Relaxed point defects in V2N (P-31m)

Each is one defect in a periodic cell, named by the atoms that it adds and removes. Nearby atoms may have rearranged, and its site needn't be the most stable one. Unless it was free, the lattice is the bulk crystal's, which may come from another functional.

Co in place of one V atom (CoN24V47, net moment 2.5 μB), relaxed in r2SCAN:
72
Lattice="-9.748 0 0 4.874 -8.442 0 -2.437 4.221 9.0376" pbc="T T T"
N -2.44 -4.222 0.005
N 2.434 -4.22 0.005
N -4.901 0.001 0.018
V -0.843 -7.012 1.13
V 4.061 -7.044 1.107
V -3.249 -5.677 1.095
V 1.618 -5.641 1.111
V -5.665 -4.232 1.106
V -0.79 -4.209 1.105
V -8.123 -2.765 1.096
V -3.257 -2.799 1.109
V -5.717 -1.429 1.129
V -0.812 -1.398 1.109
Co -8.165 0.001 1.111
V -3.246 0 1.104
N -2.443 -7.03 2.27
N 2.438 -7.037 2.253
N -4.864 -5.641 2.252
N 0.004 -5.623 2.256
N -4.871 -2.818 2.255
N 0.01 -2.801 2.253
N -7.316 -1.412 2.269
N -2.436 -1.405 2.253
V -6.485 -5.645 3.401
V -1.592 -5.627 3.421
V -4.074 -4.226 3.404
V 0.802 -4.215 3.406
V -6.469 -2.815 3.419
V -1.609 -2.798 3.402
V -8.906 -1.425 3.417
V -4.051 -1.424 3.409
V -6.502 0 3.397
V -1.637 0 3.404
V -8.906 1.426 3.417
V -4.05 1.422 3.409
N -2.434 -4.216 4.518
N 2.44 -4.226 4.52
N -9.744 0 4.518
N -4.875 0 4.519
V -3.256 -5.639 5.628
V 1.617 -5.644 5.631
V -5.667 -4.224 5.623
V -0.795 -4.218 5.63
V -3.256 -2.796 5.625
V 1.617 -2.804 5.634
V -5.696 -1.425 5.627
V -0.82 -1.419 5.627
V -8.109 -0.005 5.639
V -3.236 0.005 5.631
V -10.564 1.42 5.633
V -5.702 1.425 5.622
N -4.875 -2.811 6.773
N -0.007 -2.811 6.777
N -7.31 -1.417 6.788
N -2.438 -1.404 6.774
N -7.312 1.406 6.778
N -2.436 1.415 6.784
N -9.749 2.81 6.776
N -4.881 2.811 6.774
V -4.058 -4.221 7.887
V 0.757 -4.222 7.923
V -6.484 -2.812 7.944
V -1.63 -2.797 7.933
V -4.057 -1.412 7.922
V 0.82 -1.427 7.929
V -6.517 0.002 7.931
V -1.641 -0.003 7.928
V -8.931 1.413 7.925
V -4.054 1.424 7.927
V -11.359 2.81 7.944
V -6.503 2.797 7.934
N -7.309 -4.221 9.034
